Relaxed structures from a DFT study of P on Ga's site at the As core of the 90° Shockley partial in GaAs (F-43m)

They can include metastable forms and reference structures, such as a clean host or a free molecule. Learned potentials proposed many of the starting structures, and made any amorphous part.

The defect in the dipole's cell (As288Ga287P, charge +2), relaxed in r2SCAN:
576
Lattice="19.6274 -19.6999 0.0151 21.968 19.6999 -0.0305 0 0 16.0337" pbc="T T T"
As 20.442 -16.825 0.033
Ga 22.73 -15.99 0.028
As 15.68 -13.534 0.031
As 22.622 -13.539 0.018
Ga 18 -12.709 0.027
Ga 24.903 -12.681 0.005
As 10.988 -10.289 0.041
As 17.967 -10.251 0.018
Ga 13.313 -9.434 0.015
Ga 20.286 -9.432 0.01
As 20.318 -6.974 0.005
Ga 29.472 -6.236 -0.003
Ga 8.601 -6.137 0.027
Ga 15.699 -6.15 0.008
As 8.511 -3.672 0.03
As 15.822 -3.689 0.001
As 36.182 -3.741 0.004
Ga 3.812 -2.873 0.03
Ga 18.182 -2.871 -0.001
As 18.52 -0.424 -0.005
As 38.135 -0.435 0.034
Ga 35.784 0.336 0.015
As 35.448 2.802 0.01
As 7.631 2.888 -0.005
As 14.355 3.003 -0.006
Ga 37.744 3.712 0.011
Ga 16.645 3.76 -0.01
As 30.607 6.086 0.026
As 16.71 6.194 -0.003
As 23.584 6.165 -0.011
Ga 32.953 6.91 0.03
Ga 19.005 7.004 -0.012
Ga 25.916 6.971 -0.006
As 25.949 9.434 -0.002
As 19.02 9.451 -0.007
Ga 14.429 10.215 0.011
Ga 28.276 10.249 0.013
Ga 21.319 10.276 -0.006
As 14.393 12.651 0.043
As 21.276 12.734 -0.001
As 28.25 12.717 0.003
Ga 16.662 13.511 -0.008
Ga 23.582 13.544 -0.003
As 23.472 16.002 -0.002
Ga 18.817 16.811 0.002
Ga 31.777 -3.065 0.129
As 3.459 -0.419 0.091
Ga 1.103 0.42 0.051
Ga 7.904 0.422 0.08
Ga 30.595 3.601 0.058
Ga 13.899 0.621 0.246
As 32.248 -0.702 0.489
Ga 11.626 0.619 1.338
As 12.234 -3.583 1.87
As 28.723 -0.488 1.923
As 34.352 -0.453 1.863
Ga 24.327 0.426 1.915
As 10.97 2.937 1.907
Ga 8.705 7.016 1.949
As 17 -16.807 2.029
Ga 19.305 -15.977 2.036
As 19.175 -13.53 2.028
As 26.047 -13.502 1.995
Ga 14.47 -12.77 2.04
Ga 21.478 -12.708 2.02
As 14.466 -10.282 2.027
As 21.437 -10.257 2.012
As 28.305 -10.257 1.985
Ga 30.614 -9.504 1.991
Ga 9.82 -9.415 2.039
Ga 16.798 -9.443 2.025
Ga 23.738 -9.432 2.007
As 30.598 -7.082 1.988
As 16.836 -6.972 2.025
As 23.758 -6.982 2
As 9.83 -6.918 2.026
Ga 19.172 -6.156 2.012
Ga 26.062 -6.179 1.99
Ga 12.175 -6.072 1.957
As 5.026 -3.678 2.039
As 19.298 -3.693 2.013
As 26.144 -3.725 1.982
Ga 21.637 -2.858 1.992
Ga 28.445 -2.945 1.981
Ga 14.67 -2.827 1.985
Ga 35.009 -2.84 1.963
As 21.965 -0.409 1.97
Ga 17.482 0.432 2.015
Ga 39.259 0.448 2.007
As 4.245 2.874 2.017
As 17.715 2.882 1.996
As 24.637 2.872 1.972
Ga 34.173 3.452 2.028
Ga 20.024 3.711 1.991
Ga 27.014 3.661 1.978
Ga 6.496 3.763 1.972
Ga 13.216 3.828 1.976
As 34.122 5.993 2.037
As 27.091 6.132 1.991
As 13.272 6.244 1.999
As 20.127 6.166 1.992
Ga 29.44 6.93 2.032
Ga 15.578 6.996 2.002
Ga 22.438 6.993 1.993
As 15.58 9.431 2.012
As 29.465 9.419 2.016
As 22.472 9.451 1.997
Ga 17.869 10.257 1.997
Ga 24.788 10.269 2
As 17.826 12.708 1.989
As 24.761 12.731 2.002
Ga 20.11 13.543 2.005
Ga 27.081 13.557 2.009
As 19.995 16.005 2.004
Ga 22.284 16.819 2.001
As 21.958 19.277 2.029
Ga 32.878 -6.281 2.081
Ga 7.347 -2.814 2.072
As 15.177 -0.406 2.064
Ga 4.646 0.43 2.077
As 31.711 2.72 2.1
As 32.824 -3.858 2.161
As 7.034 -0.356 2.211
Ga 31 0.339 2.299
As 11.759 -0.372 3.675
As 36.206 -3.708 3.939
Ga 11.17 -2.773 3.925
Ga 27.632 0.397 3.894
P 35.944 0.358 3.94
Ga 9.863 3.815 3.939
As 9.851 6.242 3.947
As 20.451 -16.814 4.045
Ga 22.74 -15.982 4.035
As 15.685 -13.563 4.041
As 22.624 -13.535 4.025
Ga 18.007 -12.723 4.033
Ga 24.913 -12.713 4.013
As 10.986 -10.287 4.036
As 17.97 -10.264 4.025
As 24.867 -10.27 4.009
Ga 27.162 -9.473 3.993
Ga 13.304 -9.404 4.017
Ga 20.289 -9.44 4.017
As 20.321 -6.983 4.011
As 27.156 -7.042 3.994
As 13.322 -6.912 3.994
Ga 29.464 -6.33 3.991
Ga 22.634 -6.153 4.003
Ga 15.677 -6.119 4.025
Ga 8.673 -6.03 4.035
As 29.453 -3.918 3.971
As 22.748 -3.697 3.996
As 15.771 -3.649 4.031
As 8.695 -3.516 4.04
Ga 3.793 -2.885 4.034
Ga 18.153 -2.852 4.012
Ga 25.063 -2.878 3.985
As 3.467 -0.426 4.038
As 25.33 -0.424 3.963
Ga 1.146 0.438 4.027
Ga 20.859 0.43 4.001
As 28.151 2.819 4.005
As 14.293 2.886 3.962
As 21.151 2.879 3.991
As 7.581 2.993 3.998
Ga 16.59 3.702 3.997
Ga 23.488 3.707 3.98
Ga 37.83 3.682 4.025
As 16.685 6.153 4.004
As 23.595 6.168 3.99
Ga 32.949 6.915 4.013
Ga 12.143 7.03 4
Ga 18.985 6.977 3.996
Ga 25.928 6.984 3.991
As 19.01 9.431 3.996
As 12.133 9.455 3.998
As 25.97 9.454 3.999
Ga 14.442 10.217 4.021
Ga 21.31 10.259 4.001
Ga 28.302 10.287 4.011
As 14.421 12.649 4.045
As 21.272 12.717 4.002
As 28.306 12.774 4.006
Ga 16.682 13.527 3.984
Ga 23.577 13.532 4.004
As 23.461 15.99 4.003
Ga 18.836 16.826 4.013
As 18.501 -0.405 4.056
As 38.24 -0.354 4.115
Ga 14.062 0.422 4.058
As 35.519 2.746 4.071
Ga 30.578 3.59 4.087
As 30.602 6.078 4.06
Ga 31.67 -3.047 4.171
Ga 8.056 0.609 4.272
As 31.183 -0.639 4.656
Ga 10.329 0.612 5.362
As 28.889 -0.617 5.725
As 34.919 -0.411 5.895
As 10.949 2.932 5.92
As 19.179 -13.523 6.044
As 26.052 -13.496 6.03
Ga 14.52 -12.709 6.04
Ga 21.483 -12.706 6.033
As 21.438 -10.255 6.024
As 14.488 -10.242 6.019
As 28.317 -10.247 5.997
Ga 30.62 -9.466 6.019
Ga 9.82 -9.416 6.036
Ga 16.817 -9.427 6.025
Ga 23.738 -9.433 6.011
As 16.85 -6.966 6.015
As 23.757 -6.985 6.008
As 30.616 -7.035 6.017
As 9.829 -6.921 6.037
Ga 19.182 -6.151 6.013
Ga 26.063 -6.194 5.999
Ga 12.172 -6.071 6.016
As 5.006 -3.704 6.03
As 19.304 -3.694 6.006
As 26.131 -3.748 5.993
As 12.225 -3.576 6.011
Ga 28.433 -3.016 5.955
Ga 21.64 -2.861 6
Ga 35.123 -2.931 5.958
Ga 7.319 -2.838 6.027
As 21.959 -0.412 6.003
Ga 24.28 0.443 5.978
As 4.243 2.889 6.028
As 17.698 2.873 6.004
As 24.617 2.885 5.992
Ga 13.239 3.734 5.972
Ga 20.018 3.7 5.994
Ga 26.979 3.698 5.979
Ga 6.508 3.768 6.03
As 34.175 6.127 6.015
As 13.262 6.177 5.988
As 20.124 6.159 5.999
As 27.077 6.157 6.003
Ga 8.715 7.017 5.968
Ga 15.56 6.977 6.008
Ga 22.438 6.983 5.995
Ga 29.424 6.957 6.036
As 15.576 9.418 6.022
As 22.47 9.442 6.002
As 29.459 9.436 6.021
Ga 17.867 10.248 5.995
Ga 24.787 10.255 6.004
As 17.832 12.7 5.984
As 24.754 12.717 6.006
Ga 20.119 13.536 6.005
Ga 27.072 13.536 6.005
As 20.012 16 6.008
Ga 22.304 16.822 6.014
As 22.069 19.289 6.031
As 17.015 -16.798 6.088
Ga 19.318 -15.969 6.06
Ga 32.914 -6.259 6.062
As 32.89 -3.816 6.114
Ga 14.635 -2.796 6.058
As 6.792 -0.415 6.112
Ga 4.497 0.438 6.063
Ga 17.331 0.431 6.06
Ga 39.394 0.474 6.1
As 31.922 2.831 6.114
Ga 34.262 3.661 6.085
As 14.932 -0.342 6.194
Ga 32.59 0.462 6.323
As 10.195 -0.401 7.685
Ga 27.885 0.416 7.849
Ga 10.828 -2.801 7.928
As 25.489 -0.417 7.91
Ga 35.989 0.42 7.94
Ga 9.876 3.783 7.938
As 22.634 -13.528 8.037
Ga 18.014 -12.698 8.049
Ga 24.914 -12.668 8.023
As 10.985 -10.271 8.043
As 17.974 -10.241 8.036
As 24.884 -10.228 8.016
Ga 13.314 -9.427 8.026
Ga 20.292 -9.426 8.028
Ga 27.188 -9.429 8.001
As 13.352 -6.951 8.001
As 20.322 -6.968 8.022
As 27.205 -6.983 8.003
Ga 29.511 -6.195 8.014
Ga 8.601 -6.135 8.042
Ga 15.699 -6.147 8.023
Ga 22.64 -6.147 8.013
As 36.234 -3.768 7.981
As 8.51 -3.671 8.047
As 15.82 -3.688 8.017
As 22.757 -3.686 8.005
As 29.571 -3.739 7.994
Ga 3.823 -2.877 8.05
Ga 18.179 -2.87 8.015
Ga 25.078 -2.859 7.988
As 18.516 -0.423 8.013
As 38.272 -0.431 8.048
Ga 20.841 0.433 7.992
As 7.631 2.891 8.014
As 21.14 2.88 8.002
As 28.187 2.854 7.958
As 14.353 3.003 8.009
Ga 23.475 3.714 7.995
Ga 16.644 3.76 8.005
As 30.606 6.096 8.036
As 9.844 6.213 7.966
As 16.71 6.194 8.011
As 23.582 6.169 8.006
Ga 32.946 6.936 8.023
Ga 12.143 6.991 7.99
Ga 19.004 7.007 8.003
Ga 25.915 6.975 8.01
As 12.137 9.419 7.993
As 25.948 9.437 8.015
As 19.02 9.456 8.005
Ga 14.433 10.219 8.026
Ga 21.321 10.271 8.007
Ga 28.276 10.25 8.026
As 21.282 12.728 8.012
As 28.25 12.719 8.019
Ga 16.69 13.484 7.991
Ga 23.589 13.54 8.015
As 23.482 15.998 8.019
Ga 18.864 16.8 8.022
As 20.461 -16.818 8.066
Ga 22.745 -15.981 8.053
As 15.693 -13.516 8.056
As 3.507 -0.418 8.116
Ga 1.173 0.431 8.094
Ga 7.902 0.425 8.103
As 35.478 2.838 8.067
Ga 30.593 3.612 8.078
Ga 37.784 3.736 8.054
As 14.407 12.659 8.057
Ga 31.884 -3.006 8.176
Ga 13.899 0.621 8.26
As 32.473 -0.614 8.63
Ga 11.624 0.618 9.36
As 34.728 -0.609 9.759
As 12.233 -3.582 9.887
As 28.774 -0.476 9.907
Ga 24.321 0.432 9.928
As 10.97 2.936 9.924
As 19.18 -13.525 10.049
As 26.05 -13.499 10.014
Ga 21.482 -12.704 10.038
As 14.468 -10.261 10.041
As 21.442 -10.252 10.029
As 28.309 -10.254 10.002
Ga 30.618 -9.504 10.007
Ga 16.802 -9.432 10.042
Ga 23.743 -9.426 10.023
As 30.606 -7.079 10.004
As 16.838 -6.964 10.041
As 23.767 -6.975 10.015
As 9.829 -6.915 10.041
Ga 19.174 -6.151 10.028
Ga 26.072 -6.17 10.003
Ga 12.175 -6.07 9.973
As 19.297 -3.689 10.028
As 26.162 -3.714 9.991
Ga 35.107 -3.027 10.006
Ga 21.634 -2.855 10.006
Ga 28.469 -2.934 9.992
Ga 14.669 -2.826 10.001
As 21.962 -0.406 9.986
Ga 17.48 0.434 10.032
As 4.25 2.875 10.043
As 17.714 2.884 10.012
As 24.635 2.877 9.987
Ga 20.022 3.715 10.008
Ga 27.012 3.667 9.995
Ga 6.498 3.766 9.994
Ga 13.216 3.827 9.992
As 27.09 6.136 10.007
As 34.107 6.07 10.027
As 13.272 6.243 10.014
As 20.126 6.17 10.01
Ga 29.439 6.936 10.048
Ga 8.707 7.018 9.967
Ga 15.579 6.993 10.016
Ga 22.438 6.995 10.011
As 15.582 9.427 10.025
As 29.464 9.423 10.03
As 22.471 9.453 10.016
Ga 17.871 10.255 10.014
Ga 24.788 10.268 10.019
As 17.829 12.704 10.012
As 24.761 12.73 10.024
Ga 20.119 13.528 10.02
Ga 27.082 13.555 10.029
As 20.011 15.982 10.026
Ga 22.293 16.816 10.023
As 21.994 19.276 10.04
As 17.002 -16.81 10.072
Ga 19.304 -15.974 10.065
Ga 14.474 -12.741 10.057
Ga 9.819 -9.41 10.053
Ga 32.89 -6.297 10.103
As 5.027 -3.68 10.063
Ga 7.348 -2.816 10.094
As 15.176 -0.405 10.081
Ga 4.658 0.431 10.115
Ga 39.303 0.44 10.067
As 31.712 2.768 10.126
Ga 34.157 3.573 10.053
As 32.854 -3.866 10.204
As 7.042 -0.357 10.238
Ga 31.029 0.388 10.356
As 11.762 -0.373 11.693
Ga 11.172 -2.774 11.944
Ga 27.647 0.397 11.883
Ga 35.704 0.416 11.942
As 22.62 -13.539 12.043
Ga 18.002 -12.714 12.049
Ga 24.909 -12.716 12.031
As 17.972 -10.256 12.041
As 24.863 -10.273 12.025
Ga 27.158 -9.477 12.01
Ga 13.304 -9.396 12.037
Ga 20.289 -9.437 12.033
As 20.323 -6.98 12.026
As 27.151 -7.046 12.008
As 13.323 -6.906 12.012
Ga 29.461 -6.341 12.006
Ga 22.635 -6.151 12.016
Ga 15.678 -6.116 12.042
As 29.451 -3.929 11.979
As 36.223 -3.755 12.04
As 22.748 -3.695 12.005
As 15.772 -3.646 12.049
Ga 25.063 -2.875 11.99
Ga 18.153 -2.85 12.029
As 25.341 -0.422 11.965
As 38.086 -0.429 11.99
Ga 20.858 0.432 12.018
As 28.149 2.822 12.018
As 14.293 2.885 11.979
As 21.151 2.881 12.007
As 35.424 2.856 12.034
As 7.582 2.991 12.017
Ga 16.59 3.701 12.014
Ga 23.488 3.709 11.998
Ga 37.759 3.704 12.029
Ga 9.863 3.811 11.958
As 9.849 6.237 11.964
As 16.684 6.153 12.021
As 23.596 6.17 12.009
Ga 32.94 6.936 12.038
Ga 12.141 7.023 12.016
Ga 18.983 6.98 12.015
Ga 25.93 6.983 12.011
As 12.129 9.445 12.015
As 19.007 9.434 12.019
As 25.97 9.454 12.018
Ga 14.439 10.198 12.037
Ga 21.309 10.259 12.022
Ga 28.303 10.286 12.03
As 21.268 12.715 12.027
As 28.307 12.772 12.026
Ga 16.682 13.495 12.025
Ga 23.572 13.532 12.025
As 23.456 15.988 12.031
Ga 18.843 16.818 12.02
As 20.447 -16.822 12.069
Ga 22.734 -15.986 12.057
As 15.681 -13.541 12.054
As 10.984 -10.272 12.053
Ga 8.674 -6.033 12.056
As 8.696 -3.518 12.061
Ga 3.788 -2.886 12.057
As 3.453 -0.428 12.066
As 18.501 -0.403 12.073
Ga 1.124 0.425 12.067
Ga 14.062 0.421 12.076
Ga 30.569 3.607 12.123
As 30.597 6.092 12.078
As 14.419 12.623 12.067
Ga 31.664 -3.058 12.205
Ga 8.06 0.607 12.3
As 31.145 -0.65 12.653
Ga 10.327 0.61 13.376
As 28.862 -0.636 13.728
As 10.95 2.929 13.937
As 26.046 -13.503 14.047
Ga 21.467 -12.719 14.048
As 21.428 -10.266 14.04
As 28.305 -10.261 14.014
As 14.484 -10.239 14.038
Ga 30.607 -9.486 14.035
Ga 16.814 -9.426 14.042
Ga 23.729 -9.442 14.027
As 30.593 -7.062 14.035
As 16.85 -6.965 14.032
As 23.746 -6.994 14.022
Ga 19.182 -6.151 14.029
Ga 26.051 -6.205 14.013
Ga 12.173 -6.072 14.037
As 26.109 -3.758 14
As 5.003 -3.705 14.05
As 19.306 -3.693 14.021
As 12.226 -3.577 14.03
Ga 28.409 -3.038 13.959
Ga 21.643 -2.862 14.014
Ga 35.052 -2.928 14.026
Ga 7.316 -2.837 14.046
As 34.756 -0.471 13.973
As 21.966 -0.413 14.015
Ga 24.291 0.439 13.988
Ga 39.206 0.419 14.036
As 4.241 2.882 14.046
As 17.698 2.873 14.022
As 24.618 2.883 14.009
Ga 13.239 3.732 13.99
Ga 20.018 3.7 14.011
Ga 26.98 3.691 14
Ga 6.504 3.762 14.046
As 34.157 6.14 14.041
As 13.26 6.174 14.006
As 20.123 6.159 14.017
As 27.08 6.153 14.022
Ga 8.709 7.006 13.984
Ga 15.559 6.973 14.026
Ga 22.437 6.983 14.015
As 15.573 9.412 14.042
As 22.468 9.443 14.023
As 29.459 9.436 14.043
Ga 17.863 10.246 14.024
Ga 24.786 10.255 14.023
As 17.823 12.696 14.03
As 24.752 12.716 14.026
Ga 20.106 13.539 14.028
Ga 27.07 13.535 14.025
As 19.992 15.997 14.034
Ga 22.277 16.827 14.032
As 21.951 19.285 14.031
As 16.961 -16.823 14.071
Ga 19.272 -15.992 14.065
As 19.161 -13.54 14.057
Ga 14.507 -12.706 14.056
Ga 9.822 -9.423 14.064
As 9.831 -6.925 14.059
Ga 32.889 -6.298 14.076
As 32.849 -3.876 14.138
Ga 14.636 -2.795 14.077
As 6.781 -0.416 14.132
Ga 4.485 0.43 14.088
Ga 17.331 0.431 14.079
As 31.9 2.817 14.127
Ga 34.228 3.679 14.069
Ga 29.426 6.958 14.061
As 14.933 -0.342 14.212
Ga 32.482 0.42 14.359
As 10.197 -0.401 15.698
Ga 10.828 -2.8 15.945
As 25.488 -0.424 15.925
Ga 27.886 0.406 15.873
As 24.868 -10.244 16.033
Ga 27.17 -9.451 16.018
As 13.352 -6.956 16.021
As 27.174 -7.012 16.021
Ga 22.635 -6.151 16.029
As 29.49 -3.798 16.006
As 22.753 -3.691 16.021
Ga 25.074 -2.867 16.006
Ga 20.848 0.43 16.008
As 28.187 2.844 15.978
As 21.141 2.877 16.018
Ga 23.476 3.71 16.013
Ga 9.876 3.781 15.953
As 9.842 6.21 15.983
Ga 12.141 6.988 16.007
As 12.132 9.415 16.011
